Lu3ScSe3O4 (Amm2)

This crystal was built from Y4S3O4 (Amm2; itself a constructed crystal) by replacing Y by Lu, then replacing 25% of the Lu by Sc in an ordered pattern, then replacing S by Se.

Method
Structure relaxed by r2SCAN in our DFT code. Also run on that structure: the hybrid HSE06 (our DFT code). Relaxed separately: PBEsol (our DFT code).

Computing times, on virtual CPUs of a shared AMD EPYC server
Method | k-points | One run
r2SCAN (our DFT code) | 3×8×8 | 2.3 min on 1 CPU
PBEsol (our DFT code) | 3×8×8 | 72 s on 1 CPU
TASK (GPAW) | 3×8×8 | not given
r2SCAN+D3(BJ)-ATM (our DFT code) | 3×8×8 | 1.9 min on 2 CPUs
HSE06 (our DFT code) | 2×4×4 | 65 s on 2 CPUs
One run is the wall time to compute the 11-atom cell from scratch, at fixed geometry with those k-points, plus any analysis of its bands, orbitals and charges, which differs between methods.

A machine-learned potential finds that this structure, once disturbed, distorts and gains at least 11 meV per atom. A review of the runs doubts the band gap and harmonic-mean hole mass, as the k-mesh, or the interpolation on it, may be too coarse.

Structure
Orthorhombic, Amm2 (No. 38), with a = 8.177 Å, b = 3.712 Å, c = 12.042 Å
O 2a (0, 0, 0.5966), 2b (1/2, 0, 0.6125), 4c (0.241, 0, 0.0809)
Se 2a (0, 0, 0.3336), 4c (0.345, 0, 0.3500)
Sc 2a (0, 0, 0.0168)
Lu 2b (1/2, 0, 0.0127), 4c (0.242, 0, 0.6786)

Sc has 4 O at 2.09 to 2.12 and 2 Se at 2.88 Å.

Properties
Band gap (eV): r2SCAN gives 0.63, HSE06 gives 0.93, PBEsol gives 0.44
Formation energy (eV/atom): r2SCAN gives −3.009, PBEsol gives −2.792
Volume per atom (Å³): r2SCAN gives 16.61, PBEsol gives 16.25
Bulk modulus (GPa): PBEsol gives 100
Harmonic-mean hole mass (m_e): r2SCAN gives 0.10, PBEsol gives 0.09
Shear modulus (GPa): PBEsol gives 38

In r2SCAN the gap is indirect; the valence edge is mainly Se p; the conduction edge is mainly Se p.

Stability
At 0 K, r2SCAN finds no imaginary vibration at the zone centre.